Relaxed structures from a DFT study of the reaction O-Hf(NEtMe)3* + MeOH → O-Hf(NEtMe)2(OMe)* + HNEtMe (co-reactant's ligand exchange; following O-H* + Hf(NEtMe)4 → O-Hf(NEtMe)3* + HNEtMe; the grafted Hf is bonded to one O and one OH of the surface) on α-cristobalite SiO2(101) with 4.9 single silanols per nm²

They can include metastable forms and reference structures, such as a clean host or a free molecule. Learned potentials proposed many of the starting structures, and made any amorphous part.

A slab (C10H43HfN3O65Si32), relaxed in r2SCAN+rVV10 with the first 40 atoms held:
154
Lattice="12.8567 0 0 -2.0524 12.6918 0 0 0 27.5" pbc="T T F"
H 7.08 2.814 6
H 3.353 5.987 6
H -0.375 9.16 6
H 8.755 12.333 6
H 1.73 0.184 6.474
H 10.859 3.357 6.474
H 7.132 6.53 6.474
H 3.405 9.703 6.474
O 5.86 1.102 7.332
O 2.133 4.275 7.332
O 11.262 7.448 7.332
O 7.535 10.621 7.332
Si 6.589 2.542 7.355
Si 2.862 5.715 7.355
Si -0.866 8.888 7.355
Si 8.264 12.061 7.355
Si 2.254 0.295 7.843
O 9.267 0.518 7.773
Si 11.383 3.467 7.843
O 5.539 3.691 7.773
Si 7.656 6.64 7.843
O 1.812 6.864 7.773
Si 3.929 9.813 7.843
O 10.941 10.037 7.773
O 0 2.816 7.898
O 9.129 5.989 7.898
O 5.402 9.162 7.898
O 1.675 12.335 7.898
Si 5.232 0.017 8.345
O 2.383 1.84 8.29
Si 1.505 3.19 8.345
O 11.512 5.013 8.29
Si 10.634 6.363 8.345
O 7.785 8.186 8.29
Si 6.907 9.536 8.345
O 4.058 11.358 8.29
O 7.806 2.577 8.414
O 4.078 5.75 8.414
O 0.351 8.923 8.414
O 9.481 12.096 8.414
Si 5.378 4.892 8.85
Si 1.647 8.063 8.847
Si 9.106 1.72 8.855
O 10.407 2.676 8.864
O 6.679 5.85 8.864
O 2.954 9.015 8.865
Si 10.784 11.239 8.852
O -0.776 12.199 8.862
O 5.23 0.685 9.811
O 1.534 3.824 9.826
O 10.662 7.001 9.825
O 6.898 10.167 9.836
O 5.194 4.315 10.346
O 1.425 7.452 10.324
O 8.934 1.152 10.361
O 10.619 10.662 10.351
O 0.085 2.149 11.241
O 9.225 5.312 11.228
O 1.774 11.676 11.209
Si 4.567 0.421 11.258
Si 0.873 3.566 11.269
Si 10.005 6.732 11.267
O 5.5 8.51 11.309
Si 6.284 9.925 11.308
O 3.553 1.612 11.647
O -0.154 4.77 11.6
O 8.974 7.924 11.617
O 5.268 11.114 11.709
Si 1.932 7.659 11.845
Si 9.418 1.353 11.896
Si 5.671 4.513 11.879
Si -1.728 10.859 11.879
O 3.398 7.001 12.039
O 7.146 3.9 12.117
O -0.26 10.25 12.12
O 10.886 0.736 12.152
O 2.093 9.22 12.196
O 5.77 0.461 12.342
O 9.528 2.915 12.292
O 5.79 6.075 12.275
O -1.64 12.423 12.273
Si 12.439 1.109 12.384
O 2.018 3.585 12.405
Si 8.686 4.289 12.371
O 11.162 6.751 12.395
Si 4.92 7.43 12.362
O 7.486 9.942 12.39
Si 1.301 10.626 12.369
Si -0.371 5.89 12.749
Si 8.806 9.07 12.747
O 8.368 0.569 12.849
Si 3.347 2.741 12.806
O 4.625 3.742 12.83
O 0.898 6.893 12.83
O 10.071 10.066 12.813
Si 5.013 12.303 12.775
O -0.195 1.791 13.849
O 8.872 5.001 13.829
O 5.097 8.132 13.823
O 1.656 11.261 13.783
H 0.705 1.744 14.204
H 6.165 1.831 14.218
O 3.046 2.109 14.248
H 9.774 5.003 14.177
O -0.701 5.171 14.172
H 8.534 7.438 14.25
O 8.562 8.401 14.21
H -0.35 4.283 14.305
O 4.621 11.731 14.256
H 4.626 7.766 14.576
H 7.988 11.473 14.612
H 5.286 11.102 14.696
H 2.683 8.836 14.823
H 6.683 9.492 14.791
H 3.773 1.745 14.876
H -0.199 12.665 14.916
H -1.091 10.335 15.103
H 10.493 11.56 15.149
C 6.095 1.953 15.297
O 6.435 10.262 15.324
H 5.933 3.022 15.478
C 7.599 11.065 15.549
Hf 2.525 11.804 15.495
H 7.066 1.684 15.736
C -1.504 11.159 15.69
C 2.4 8.57 15.847
N 4.998 1.156 15.851
H 2.33 7.482 15.907
C -0.456 12.248 15.894
H 1.4 8.974 16.025
H 8.374 10.48 16.043
H 7.293 11.888 16.193
H 1.155 0.381 16.48
N 0.769 11.786 16.532
H 10.993 10.756 16.638
H 4.011 3.571 16.735
H 4.388 8.653 16.714
N 3.523 10.557 16.748
C 3.397 9.123 16.854
H 2.736 2.378 16.987
C 4.728 1.583 17.239
C 3.712 2.713 17.341
H 5.436 10.641 17.641
H 4.575 12.184 17.571
H 5.676 1.891 17.703
C 4.445 11.107 17.721
H 4.363 0.736 17.828
H 3.079 8.842 17.873
C 0.566 11.411 17.914
H -0.128 10.567 18.028
H 3.609 3.047 18.376
H 1.513 11.117 18.368
H 0.153 12.248 18.502
H 4.089 10.959 18.753

A slab (C10H43HfN3O65Si32), relaxed in r2SCAN+rVV10 with the first 40 atoms held:
154
Lattice="12.8567 0 0 -2.0524 12.6918 0 0 0 27.5" pbc="T T F"
H 7.08 2.814 6
H 3.353 5.987 6
H -0.375 9.16 6
H 8.755 12.333 6
H 1.73 0.184 6.474
H 10.859 3.357 6.474
H 7.132 6.53 6.474
H 3.405 9.703 6.474
O 5.86 1.102 7.332
O 2.133 4.275 7.332
O 11.262 7.448 7.332
O 7.535 10.621 7.332
Si 6.589 2.542 7.355
Si 2.862 5.715 7.355
Si -0.866 8.888 7.355
Si 8.264 12.061 7.355
Si 2.254 0.295 7.843
O 9.267 0.518 7.773
Si 11.383 3.467 7.843
O 5.539 3.691 7.773
Si 7.656 6.64 7.843
O 1.812 6.864 7.773
Si 3.929 9.813 7.843
O 10.941 10.037 7.773
O 0 2.816 7.898
O 9.129 5.989 7.898
O 5.402 9.162 7.898
O 1.675 12.335 7.898
Si 5.232 0.017 8.345
O 2.383 1.84 8.29
Si 1.505 3.19 8.345
O 11.512 5.013 8.29
Si 10.634 6.363 8.345
O 7.785 8.186 8.29
Si 6.907 9.536 8.345
O 4.058 11.358 8.29
O 7.806 2.577 8.414
O 4.078 5.75 8.414
O 0.351 8.923 8.414
O 9.481 12.096 8.414
Si 5.378 4.892 8.85
Si 1.647 8.063 8.847
Si 9.106 1.72 8.854
O 10.407 2.676 8.864
O 6.679 5.85 8.864
O 2.954 9.015 8.866
Si 10.784 11.239 8.851
O -0.776 12.199 8.862
O 5.23 0.685 9.811
O 1.534 3.824 9.826
O 10.662 7.001 9.825
O 6.899 10.168 9.836
O 5.196 4.314 10.346
O 1.425 7.454 10.325
O 10.62 10.661 10.35
O 8.935 1.15 10.36
O 0.079 2.156 11.243
O 9.221 5.317 11.232
O 1.77 11.681 11.214
Si 4.566 0.424 11.258
Si 0.871 3.57 11.269
Si 10.003 6.735 11.267
O 5.498 8.513 11.309
Si 6.283 9.928 11.307
O 3.553 1.618 11.645
O -0.152 4.777 11.598
O 8.974 7.929 11.617
O 5.267 11.118 11.705
Si 1.932 7.663 11.845
Si 9.418 1.354 11.895
Si 5.67 4.516 11.879
Si -1.728 10.862 11.878
O 3.397 7.004 12.04
O 7.144 3.902 12.123
O -0.261 10.251 12.125
O 10.885 0.736 12.156
O 2.093 9.223 12.195
O 5.768 0.464 12.342
O 9.528 2.917 12.286
O 5.79 6.079 12.272
O -1.639 12.427 12.266
Si 12.438 1.111 12.384
O 2.015 3.588 12.406
Si 8.686 4.29 12.372
O 11.16 6.754 12.397
Si 4.919 7.433 12.361
O 7.483 9.944 12.391
Si 1.3 10.629 12.372
Si -0.371 5.896 12.748
Si 8.805 9.076 12.746
O 8.367 0.574 12.849
Si 3.345 2.746 12.805
O 4.622 3.748 12.831
O 0.897 6.899 12.832
O 10.068 10.073 12.812
Si 5.012 12.306 12.773
O 8.876 4.996 13.833
O 5.094 8.134 13.824
O 1.655 11.261 13.787
O -0.195 1.788 13.852
H 0.706 1.742 14.204
H 6.164 1.825 14.218
O 3.045 2.111 14.246
H 9.78 4.998 14.176
O -0.702 5.174 14.171
O 8.563 8.407 14.21
H -0.341 4.291 14.309
H 8.542 7.445 14.254
O 4.622 11.732 14.253
H 4.602 7.78 14.569
H 7.991 11.474 14.613
H 5.288 11.105 14.693
H 2.678 8.837 14.827
H 6.684 9.495 14.789
H 3.771 1.747 14.873
H -0.191 12.679 14.937
H -1.074 10.347 15.085
H 10.503 11.564 15.155
C 6.094 1.951 15.297
O 6.434 10.265 15.321
H 5.933 3.021 15.474
C 7.597 11.069 15.55
Hf 2.529 11.803 15.497
H 7.065 1.684 15.737
C -1.491 11.158 15.687
N 4.997 1.157 15.854
H 2.35 7.475 15.909
C 2.41 8.564 15.853
C -0.448 12.247 15.908
H 1.409 8.96 16.046
H 8.37 10.486 16.049
H 7.288 11.895 16.189
H 1.161 0.37 16.506
N 0.778 11.78 16.542
H 11.009 10.736 16.628
H 4.047 3.592 16.726
H 4.408 8.658 16.698
N 3.53 10.556 16.747
C 3.416 9.121 16.851
H 2.75 2.423 16.974
C 4.726 1.593 17.239
C 3.73 2.741 17.332
H 5.444 10.653 17.638
H 4.57 12.19 17.571
H 5.677 1.886 17.708
C 4.449 11.111 17.72
H 4.342 0.754 17.827
H 3.112 8.835 17.872
C 0.575 11.391 17.92
H -0.118 10.545 18.026
H 3.627 3.079 18.366
H 1.523 11.093 18.371
H 0.161 12.221 18.516
H 4.095 10.96 18.752

A slab (C10H43HfN3O65Si32), relaxed in r2SCAN+rVV10 with the first 40 atoms held:
154
Lattice="12.8567 0 0 -2.0524 12.6918 0 0 0 27.5" pbc="T T F"
H 7.08 2.814 6
H 3.353 5.987 6
H -0.375 9.16 6
H 8.755 12.333 6
H 1.73 0.184 6.474
H 10.859 3.357 6.474
H 7.132 6.53 6.474
H 3.405 9.703 6.474
O 5.86 1.102 7.332
O 2.133 4.275 7.332
O 11.262 7.448 7.332
O 7.535 10.621 7.332
Si 6.589 2.542 7.355
Si 2.862 5.715 7.355
Si -0.866 8.888 7.355
Si 8.264 12.061 7.355
Si 2.254 0.295 7.843
O 9.267 0.518 7.773
Si 11.383 3.467 7.843
O 5.539 3.691 7.773
Si 7.656 6.64 7.843
O 1.812 6.864 7.773
Si 3.929 9.813 7.843
O 10.941 10.037 7.773
O 0 2.816 7.898
O 9.129 5.989 7.898
O 5.402 9.162 7.898
O 1.675 12.335 7.898
Si 5.232 0.017 8.345
O 2.383 1.84 8.29
Si 1.505 3.19 8.345
O 11.512 5.013 8.29
Si 10.634 6.363 8.345
O 7.785 8.186 8.29
Si 6.907 9.536 8.345
O 4.058 11.358 8.29
O 7.806 2.577 8.414
O 4.078 5.75 8.414
O 0.351 8.923 8.414
O 9.481 12.096 8.414
Si 1.65 8.066 8.848
Si 9.108 1.72 8.852
O 10.406 2.679 8.864
Si 5.377 4.89 8.852
O 6.677 5.85 8.863
O 2.955 9.018 8.864
Si 10.784 11.237 8.858
O -0.777 12.199 8.861
O 5.224 0.678 9.812
O 1.521 3.846 9.814
O 10.646 6.997 9.828
O 6.898 10.176 9.831
O 5.194 4.306 10.346
O 1.451 7.476 10.336
O 8.944 1.144 10.356
O 10.626 10.659 10.36
O 0.056 2.185 11.225
Si 0.838 3.604 11.248
O 9.128 5.381 11.246
O 1.719 11.714 11.235
Si 4.537 0.443 11.254
Si 9.955 6.775 11.263
O 5.447 8.544 11.285
Si 6.247 9.954 11.287
O 3.547 1.666 11.602
O -0.195 4.81 11.56
O 8.965 8.007 11.588
O 5.237 11.16 11.659
Si 9.418 1.392 11.887
Si 5.635 4.522 11.889
Si 1.901 7.717 11.869
Si -1.755 10.884 11.899
O 3.368 7.084 12.141
O 10.878 0.792 12.193
O 9.506 2.964 12.234
O 7.104 3.917 12.176
O 5.763 6.1 12.231
O 2.044 9.274 12.232
O -0.295 10.286 12.201
O -1.666 12.456 12.248
O 5.747 0.477 12.335
Si 12.44 1.151 12.389
O 1.982 3.638 12.381
Si 8.649 4.323 12.383
O 11.102 6.767 12.407
Si 4.913 7.457 12.361
O 7.417 9.979 12.402
Si 1.268 10.694 12.437
Si -0.416 5.913 12.725
Si 8.748 9.122 12.744
Si 5.013 12.349 12.728
O 8.355 0.617 12.838
Si 3.292 2.763 12.781
O 4.564 3.778 12.835
O 0.839 6.93 12.809
O 10.017 10.113 12.832
O -0.132 1.833 13.842
O 1.646 11.357 13.827
O 8.891 4.985 13.853
O 5.102 8.083 13.87
H 0.795 1.809 14.135
O -0.724 5.174 14.145
H 5.901 1.798 14.22
O 2.913 2.074 14.177
H 9.8 4.942 14.179
H 6.016 8.159 14.181
O 8.386 8.404 14.162
O 4.656 11.745 14.222
H -0.344 4.298 14.279
H 8.808 7.562 14.363
H 3.844 9.033 14.72
H 3.57 1.577 14.798
H 1.256 8.489 14.808
H 5.34 11.541 14.872
H -0.705 9.651 15.107
H 2.586 7.367 15.185
O 3.084 9.379 15.225
C 5.722 1.988 15.276
H -0.274 12.071 15.25
H 5.359 3.021 15.353
C 2.132 8.327 15.433
H 10.675 10.49 15.577
Hf 2.644 11.608 15.615
N 4.75 1.043 15.829
H 6.69 1.951 15.795
C -1.171 10.237 15.903
C -0.362 11.501 16.18
H 5.675 9.05 16.254
H 1.83 8.334 16.481
H 3.282 3.289 16.615
N 0.977 11.259 16.72
H -1.254 9.607 16.791
H 2.259 1.873 16.861
H -0.917 12.138 16.887
H 6.914 0.527 17.098
N 4.138 11.238 17.058
C 4.363 1.488 17.189
C 3.143 2.398 17.23
C 5.705 9.293 17.318
H 6.574 9.929 17.494
H 5.218 2.005 17.645
H 3.578 9.283 17.569
H 6.034 12.026 17.641
C 4.965 12.283 17.643
C 4.404 9.976 17.738
H 4.17 0.616 17.82
H 5.86 8.364 17.871
C 0.933 10.908 18.126
H 2.948 2.717 18.256
H 0.393 9.97 18.311
H 1.944 10.795 18.521
H 0.427 11.69 18.713
H 4.692 12.481 18.692
H 4.434 10.152 18.826

A slab (C10H43HfN3O65Si32), relaxed in r2SCAN+rVV10 with the first 40 atoms held:
154
Lattice="12.8567 0 0 -2.0524 12.6918 0 0 0 27.5" pbc="T T F"
H 7.08 2.814 6
H 3.353 5.987 6
H -0.375 9.16 6
H 8.755 12.333 6
H 1.73 0.184 6.474
H 10.859 3.357 6.474
H 7.132 6.53 6.474
H 3.405 9.703 6.474
O 5.86 1.102 7.332
O 2.133 4.275 7.332
O 11.262 7.448 7.332
O 7.535 10.621 7.332
Si 6.589 2.542 7.355
Si 2.862 5.715 7.355
Si -0.866 8.888 7.355
Si 8.264 12.061 7.355
Si 2.254 0.294 7.843
O 9.266 0.518 7.774
Si 11.383 3.467 7.843
O 5.539 3.691 7.774
Si 7.656 6.64 7.843
O 1.812 6.864 7.774
Si 3.929 9.813 7.843
O 10.942 10.037 7.774
O 0 2.816 7.898
O 9.129 5.989 7.898
O 5.402 9.162 7.898
O 1.675 12.335 7.898
Si 5.232 0.017 8.345
O 2.383 1.84 8.29
Si 1.505 3.19 8.345
O 11.512 5.013 8.29
Si 10.634 6.363 8.345
O 7.785 8.186 8.29
Si 6.907 9.536 8.345
O 4.058 11.358 8.29
O 7.806 2.577 8.414
O 4.078 5.75 8.414
O 0.351 8.923 8.414
O 9.48 12.096 8.414
Si 9.101 1.719 8.843
Si 1.652 8.064 8.849
O 10.408 2.668 8.869
Si 5.38 4.892 8.853
O 6.68 5.852 8.862
O 2.952 9.023 8.863
Si 10.781 11.239 8.856
O -0.775 12.195 8.863
O 5.235 0.685 9.815
O 1.503 3.788 9.84
O 10.679 6.998 9.829
O 6.925 10.19 9.823
O 8.848 1.132 10.326
O 1.485 7.457 10.335
O 5.224 4.322 10.355
O 10.6 10.665 10.356
O 9.295 5.289 11.248
O 5.511 8.484 11.218
O 1.727 11.74 11.224
Si 4.559 0.467 11.262
Si 0.923 3.602 11.334
Si 10.042 6.725 11.281
Si 6.287 9.899 11.268
O 0.148 2.187 11.462
O -0.094 4.826 11.637
O 8.986 7.903 11.621
O 3.593 1.676 11.671
O 5.238 11.068 11.666
Si 9.43 1.298 11.823
O 10.885 0.631 11.916
Si 5.731 4.525 11.881
Si 1.975 7.709 11.857
Si 11.095 10.854 11.89
O 7.208 3.909 12.112
O 3.442 7.089 12.133
O -0.286 10.237 12.108
O 9.569 2.849 12.243
O 2.112 9.288 12.156
O 5.849 6.095 12.26
Si 1.26 10.651 12.336
O -1.663 12.403 12.318
O 5.775 0.448 12.351
Si 12.361 1.065 12.443
O 2.131 3.709 12.392
Si 8.762 4.24 12.366
O 11.183 6.763 12.426
Si 4.991 7.453 12.364
O 7.454 9.918 12.386
Si 8.775 9.05 12.743
Si 5.034 12.279 12.7
O 8.39 0.523 12.812
Si -0.321 5.941 12.791
O 0.923 6.98 12.84
O 10.051 10.031 12.823
Si 3.401 2.794 12.862
O 4.722 3.757 12.861
O 5.214 8.157 13.826
O 1.586 11.266 13.783
O 8.989 4.881 13.852
O 12.208 1.55 13.964
H 6.132 8.145 14.135
H 6.437 1.805 14.174
H 9.902 4.849 14.172
O -0.597 5.258 14.232
O 8.412 8.356 14.177
O 4.645 11.676 14.2
O 3.151 2.182 14.298
H -0.011 2.138 14.43
H 8.815 7.5 14.353
H 4.918 10.768 14.394
H 0.039 4.575 14.544
H 2.419 8.607 14.761
H 1.903 2.865 14.857
H 1.794 0.198 14.979
H -0.905 10.47 14.987
H 4.393 1.794 15.244
O 1.012 3.243 15.201
H 10.556 11.536 15.188
C 6.447 1.891 15.256
Hf 2.488 11.884 15.393
H 6.557 2.951 15.486
H 7.305 1.347 15.655
C -1.38 11.188 15.66
N 5.184 1.352 15.805
C 2.093 8.52 15.799
H 1.15 9.063 15.91
C -0.454 12.369 15.919
H 1.901 7.465 15.998
N 3.422 10.47 16.48
N 0.827 11.995 16.529
H 1.089 0.404 16.569
C 1.066 3.328 16.618
H 4.086 8.491 16.6
H -1.651 10.667 16.58
H 4.128 3.683 16.682
C 3.157 9.067 16.731
H 1.463 4.297 16.936
H 1.698 2.535 17.029
H 0.057 3.213 17.018
H 5.472 10.474 17.037
H 4.699 12.056 17.038
C 4.977 1.771 17.219
H 5.794 3.802 17.262
C 4.527 10.993 17.258
C 4.849 3.278 17.395
H 4.063 1.282 17.558
H 5.804 1.381 17.821
H 2.85 8.929 17.782
C 0.689 11.594 17.913
H 0.057 10.704 18.032
H 4.348 10.911 18.341
H 1.665 11.362 18.344
H 4.491 3.497 18.403
H 0.233 12.395 18.516

A slab (C7H34HfN2O65Si32), relaxed in r2SCAN+rVV10 with the first 40 atoms held:
141
Lattice="12.8567 0 0 -2.0524 12.6918 0 0 0 27.5" pbc="T T F"
H 7.08 2.814 6
H 3.353 5.987 6
H -0.375 9.16 6
H 8.755 12.333 6
H 1.73 0.184 6.474
H 10.859 3.357 6.474
H 7.132 6.53 6.474
H 3.405 9.703 6.474
O 5.86 1.102 7.332
O 2.133 4.275 7.332
O 11.262 7.448 7.332
O 7.535 10.621 7.332
Si 6.589 2.542 7.355
Si 2.862 5.715 7.355
Si -0.866 8.888 7.355
Si 8.264 12.061 7.355
Si 2.254 0.295 7.843
O 9.267 0.518 7.773
Si 11.383 3.467 7.843
O 5.539 3.691 7.773
Si 7.656 6.64 7.843
O 1.812 6.864 7.773
Si 3.929 9.813 7.843
O 10.941 10.037 7.773
O 0 2.816 7.898
O 9.129 5.989 7.898
O 5.402 9.162 7.898
O 1.675 12.335 7.898
Si 5.232 0.017 8.345
O 2.383 1.84 8.29
Si 1.505 3.19 8.345
O 11.512 5.013 8.29
Si 10.634 6.363 8.345
O 7.785 8.186 8.29
Si 6.907 9.536 8.345
O 4.058 11.358 8.29
O 7.806 2.577 8.414
O 4.078 5.75 8.414
O 0.351 8.923 8.414
O 9.481 12.096 8.414
Si 1.65 8.062 8.849
Si 9.107 1.719 8.853
O 10.407 2.677 8.864
Si 5.379 4.893 8.851
O 6.68 5.85 8.862
O 2.951 9.021 8.863
Si 10.78 11.238 8.853
O -0.775 12.194 8.863
O 5.218 0.666 9.824
O 1.52 3.832 9.823
O 10.655 7.007 9.823
O 6.92 10.191 9.821
O 1.47 7.439 10.328
O 10.583 10.663 10.35
O 8.932 1.146 10.358
O 5.206 4.323 10.351
O 9.195 5.356 11.245
O 5.445 8.548 11.23
Si 4.551 0.463 11.28
O 0.077 2.178 11.262
Si 0.852 3.601 11.267
Si 9.982 6.772 11.263
Si 6.249 9.952 11.262
O 1.705 11.748 11.291
O 3.572 1.693 11.638
O -0.176 4.809 11.588
O 8.961 7.979 11.592
O 5.238 11.162 11.619
Si 9.411 1.368 11.891
Si 5.676 4.564 11.882
Si 1.938 7.694 11.856
Si 11.076 10.864 11.882
O 3.408 7.088 12.144
O 2.063 9.268 12.148
O -0.319 10.235 12.113
O 10.877 0.76 12.165
O 7.138 3.939 12.162
O 5.811 6.136 12.228
O 9.515 2.935 12.26
O -1.662 12.43 12.258
O 5.757 0.496 12.366
Si 12.432 1.123 12.394
O 2.002 3.649 12.399
Si 8.688 4.314 12.385
O 11.137 6.794 12.396
Si 4.95 7.494 12.364
O 7.41 9.964 12.389
Si 1.229 10.637 12.386
Si -0.39 5.934 12.736
Si 8.735 9.102 12.739
Si 5.008 12.317 12.723
O 8.349 0.59 12.841
Si 3.339 2.82 12.791
O 4.613 3.822 12.842
O 0.88 6.932 12.818
O 10.008 10.092 12.829
O 5.185 8.176 13.829
O -0.184 1.785 13.864
O 8.926 4.988 13.851
O 1.528 11.181 13.85
H 6.098 8.152 14.149
H 0.726 1.763 14.195
O 3.018 2.182 14.233
H 9.838 4.958 14.173
O -0.732 5.219 14.161
O 8.376 8.381 14.157
O 4.646 11.624 14.174
H 8.768 7.518 14.327
H 4.971 10.731 14.349
H -0.302 4.379 14.351
H 6.137 2.329 14.582
H 3.736 1.725 14.749
H 2.53 8.533 14.755
H -1.076 10.624 15.078
H 2.006 0.195 15.371
H 10.576 11.885 15.39
O 4.957 0.899 15.495
C 6.081 1.755 15.513
Hf 2.476 11.648 15.524
H 7.013 1.19 15.618
C 2.287 8.364 15.807
C -1.445 11.331 15.825
H 2.13 7.294 15.943
H 1.344 8.873 16.03
C -0.328 12.283 16.243
H 6.003 2.458 16.348
H 4.336 8.324 16.449
N 3.625 10.295 16.512
C 3.413 8.872 16.69
H 11.028 10.762 16.673
N 0.867 11.613 16.744
H 5.717 10.313 16.895
H 1.351 0.304 16.996
H 4.903 11.87 17.091
C 4.782 10.789 17.232
H 3.19 8.654 17.748
H -0.056 10.152 17.986
C 0.672 10.974 18.027
H 4.697 10.611 18.313
H 1.616 10.56 18.383
H 0.31 11.691 18.778

A slab (C7H34HfN2O65Si32), relaxed in r2SCAN+rVV10 with the first 40 atoms held:
141
Lattice="12.8567 0 0 -2.0524 12.6918 0 0 0 27.5" pbc="T T F"
H 7.08 2.814 6
H 3.353 5.987 6
H -0.375 9.16 6
H 8.755 12.333 6
H 1.73 0.184 6.474
H 10.859 3.357 6.474
H 7.132 6.53 6.474
H 3.405 9.703 6.474
O 5.86 1.102 7.332
O 2.133 4.275 7.332
O 11.262 7.448 7.332
O 7.535 10.621 7.332
Si 6.589 2.542 7.355
Si 2.862 5.715 7.355
Si -0.866 8.888 7.355
Si 8.264 12.061 7.355
Si 2.254 0.295 7.843
O 9.267 0.518 7.773
Si 11.383 3.467 7.843
O 5.539 3.691 7.773
Si 7.656 6.64 7.843
O 1.812 6.864 7.773
Si 3.929 9.813 7.843
O 10.941 10.037 7.773
O 0 2.816 7.898
O 9.129 5.989 7.898
O 5.402 9.162 7.898
O 1.675 12.335 7.898
Si 5.232 0.017 8.345
O 2.383 1.84 8.29
Si 1.505 3.19 8.345
O 11.512 5.013 8.29
Si 10.634 6.363 8.345
O 7.785 8.186 8.29
Si 6.907 9.536 8.345
O 4.058 11.358 8.29
O 7.806 2.577 8.414
O 4.078 5.75 8.414
O 0.351 8.923 8.414
O 9.481 12.096 8.414
Si 1.651 8.062 8.849
Si 9.107 1.719 8.853
O 10.407 2.677 8.864
Si 5.379 4.893 8.851
O 6.68 5.85 8.862
O 2.951 9.021 8.863
Si 10.78 11.237 8.854
O -0.775 12.194 8.863
O 5.219 0.667 9.823
O 1.521 3.834 9.821
O 10.656 7.007 9.823
O 6.919 10.191 9.821
O 1.47 7.439 10.327
O 8.934 1.146 10.358
O 5.206 4.322 10.351
O 10.581 10.663 10.351
O 9.19 5.362 11.247
O 5.448 8.55 11.233
Si 4.553 0.464 11.279
O 0.076 2.179 11.257
Si 0.85 3.603 11.265
Si 9.982 6.775 11.264
Si 6.251 9.954 11.264
O 1.708 11.748 11.29
O 3.572 1.695 11.635
O -0.178 4.81 11.586
O 8.966 7.987 11.591
O 5.239 11.163 11.622
Si 9.412 1.371 11.891
Si 5.675 4.564 11.883
Si 1.938 7.694 11.856
Si 11.077 10.866 11.882
O 3.409 7.089 12.144
O 2.063 9.269 12.148
O -0.318 10.237 12.107
O 10.878 0.765 12.168
O 7.137 3.939 12.163
O 5.811 6.136 12.227
O 9.516 2.939 12.256
O -1.66 12.433 12.255
O 5.758 0.498 12.366
Si 12.434 1.126 12.393
O 2.001 3.652 12.396
Si 8.686 4.317 12.385
O 11.137 6.794 12.397
Si 4.951 7.494 12.365
O 7.414 9.969 12.389
Si 1.23 10.637 12.385
Si -0.39 5.934 12.735
Si 8.739 9.107 12.74
Si 5.009 12.321 12.724
O 8.35 0.594 12.842
Si 3.336 2.821 12.788
O 4.61 3.823 12.842
O 0.88 6.931 12.817
O 10.012 10.097 12.835
O 5.185 8.173 13.831
O 1.529 11.181 13.849
O -0.176 1.792 13.861
O 8.926 4.987 13.852
H 0.737 1.775 14.185
O 3.01 2.181 14.228
H 9.838 4.958 14.173
O -0.73 5.217 14.16
H 6.099 8.151 14.15
O 8.377 8.384 14.156
O 4.646 11.628 14.177
H -0.303 4.373 14.344
H 8.772 7.522 14.329
H 4.972 10.735 14.35
H 6.141 2.339 14.575
H 3.73 1.722 14.741
H 2.513 8.541 14.748
H 1.919 0.008 15.235
O 4.956 0.907 15.479
C 6.078 1.766 15.506
Hf 2.471 11.657 15.522
H 7.01 1.202 15.62
C 2.274 8.368 15.8
H 2.117 7.297 15.931
H 1.332 8.876 16.029
H 5.991 2.468 16.34
H -1.181 11.783 16.297
C -0.29 12.432 16.288
H 4.327 8.329 16.431
N 3.607 10.297 16.513
H 0.618 1.539 16.674
C 3.403 8.871 16.681
N 0.866 11.673 16.75
H 5.695 10.327 16.912
H 2.346 1.678 17.049
C 1.483 1.011 17.084
H 4.87 11.878 17.108
C 4.755 10.795 17.244
H 3.188 8.644 17.738
H -0.247 10.356 17.967
C 0.641 11.005 18.013
H 1.264 0.786 18.129
H 1.502 10.386 18.267
H 4.663 10.614 18.324
H 0.486 11.708 18.841
